Relaxed structures: I41/amd Sn(110) on P63/mmc Be(10-11)

5 cells of Sn(110) on 7 of Be(10-11), with [1-10] along [10-1-2]; the film is strained by −0.6% and −1.2% in the plane and +0.8% along its normal. The learned potential PET-MAD placed the film on the substrate, for up to three pairs of terminations. DFT then relaxed up to 6 Å on each side of the interface, with the rest of the substrate held and the rest of the film rigid, and the same atoms of each slab alone.

The interface (Be84Sn30), relaxed in r2SCAN+rVV10:
114
Lattice="0 8.1512 0 -7.9149 -4.0756 0 0 0 34.56" pbc="T T F"
Be -5.657 -0.136 6.721
Be -3.396 -0.136 6.721
Be -1.134 -0.136 6.721
Be -6.788 3.939 6.721
Be -4.526 3.939 6.721
Be -2.265 3.939 6.721
Be -0.004 3.939 6.721
Be -6.79 -1.982 6.952
Be -4.528 -1.982 6.952
Be -5.659 2.094 6.952
Be -3.398 2.094 6.952
Be -1.136 2.094 6.952
Be -2.267 6.169 6.952
Be -0.005 6.169 6.952
Be -6.787 0.81 8.367
Be -4.526 0.81 8.367
Be -2.264 0.81 8.367
Be -0.003 0.81 8.367
Be -5.656 4.886 8.367
Be -3.395 4.886 8.367
Be -1.134 4.886 8.367
Be -5.656 -1.074 8.713
Be -3.394 -1.074 8.713
Be -6.787 3.001 8.713
Be -4.525 3.001 8.713
Be -2.264 3.002 8.713
Be -0.002 3.002 8.713
Be -1.133 7.077 8.713
Be -6.787 -2.352 10.103
Be -5.656 1.723 10.103
Be -3.395 1.723 10.103
Be -1.133 1.723 10.103
Be -4.525 5.799 10.103
Be -2.264 5.799 10.103
Be -0.003 5.799 10.103
Be -6.785 -0.153 10.407
Be -4.524 -0.153 10.407
Be -2.263 -0.153 10.407
Be -5.655 3.923 10.407
Be -3.393 3.923 10.407
Be -1.132 3.923 10.407
Be -0.001 7.999 10.407
Be -5.66 -1.417 11.809
Be -3.393 -1.417 11.813
Be -6.792 2.659 11.812
Be -4.528 2.658 11.811
Be -2.263 2.659 11.815
Be -0.005 2.658 11.814
Be -1.133 6.735 11.817
Be -6.797 -3.294 12.119
Be -5.666 0.781 12.116
Be -3.403 0.784 12.114
Be -1.141 0.784 12.118
Be -4.535 4.857 12.116
Be -2.272 4.86 12.116
Be -0.012 4.858 12.119
Be -6.798 -0.484 13.508
Be -4.526 -0.486 13.496
Be -2.27 -0.483 13.511
Be -5.668 3.591 13.502
Be -3.393 3.588 13.5
Be -1.144 3.592 13.514
Be -0.016 7.67 13.519
Be -5.664 -2.354 13.834
Be -6.799 1.715 13.832
Be -4.528 1.722 13.833
Be -2.263 1.716 13.834
Be -0.011 1.716 13.838
Be -3.391 5.795 13.834
Be -1.139 5.791 13.839
Be -5.662 0.444 15.206
Be -3.41 0.445 15.219
Be -1.133 0.437 15.237
Be -6.789 4.521 15.223
Be -4.538 4.518 15.201
Be -2.267 4.512 15.232
Be -0.003 4.506 15.216
Be -6.779 -1.395 15.514
Be -4.539 -1.409 15.458
Be -5.657 2.671 15.466
Be -3.411 2.672 15.489
Be -2.281 6.76 15.53
Be -7.911 2.677 15.551
Be -1.141 2.677 15.551
Sn -2.649 1.318 17.529
Sn -1.214 5.42 17.546
Sn -7.626 -2.661 17.552
Sn -6.174 1.406 17.58
Sn -4.229 5.423 17.594
Sn -5.287 -0.707 19.603
Sn -3.701 3.298 19.647
Sn -2.117 -0.73 19.682
Sn -6.874 3.433 19.668
Sn -0.564 3.372 19.692
Sn -5.973 -2.756 21.679
Sn -7.586 1.316 21.674
Sn -4.452 1.265 21.667
Sn -1.276 1.291 21.692
Sn -2.868 5.345 21.668
Sn -6.835 -0.761 23.749
Sn -3.669 -0.761 23.749
Sn -5.252 3.315 23.749
Sn -2.086 3.315 23.749
Sn -0.503 7.39 23.749
Sn -7.625 -2.798 25.893
Sn -6.042 1.277 25.893
Sn -2.876 1.277 25.893
Sn -4.459 5.353 25.893
Sn -1.293 5.353 25.893
Sn -5.257 -0.76 27.905
Sn -2.091 -0.76 27.905
Sn -6.84 3.316 27.905
Sn -3.674 3.316 27.905
Sn -0.508 3.316 27.905

The strained slab of I41/amd Sn(110) alone (Sn30), relaxed in r2SCAN+rVV10:
30
Lattice="0 8.1512 0 -7.9149 -4.0756 0 0 0 24" pbc="T T F"
Sn -6.874 0.822 6.802
Sn -3.708 0.822 6.802
Sn -0.542 0.823 6.803
Sn -5.291 4.898 6.802
Sn -2.125 4.898 6.802
Sn -5.259 -1.027 8.758
Sn -2.093 -1.027 8.758
Sn -6.842 3.049 8.758
Sn -3.676 3.049 8.758
Sn -0.51 3.049 8.758
Sn -6.571 -2.986 10.973
Sn -4.987 1.09 10.973
Sn -1.822 1.089 10.973
Sn -3.405 5.165 10.973
Sn -0.239 5.165 10.973
Sn -6.909 -0.813 13.014
Sn -3.743 -0.813 13.014
Sn -5.326 3.262 13.014
Sn -2.16 3.262 13.014
Sn -0.577 7.338 13.014
Sn -7.699 -2.851 15.157
Sn -6.116 1.225 15.157
Sn -2.95 1.225 15.157
Sn -4.533 5.3 15.157
Sn -1.367 5.301 15.157
Sn -5.331 -0.812 17.17
Sn -2.165 -0.812 17.17
Sn -6.914 3.263 17.17
Sn -3.748 3.263 17.17
Sn -0.582 3.263 17.17
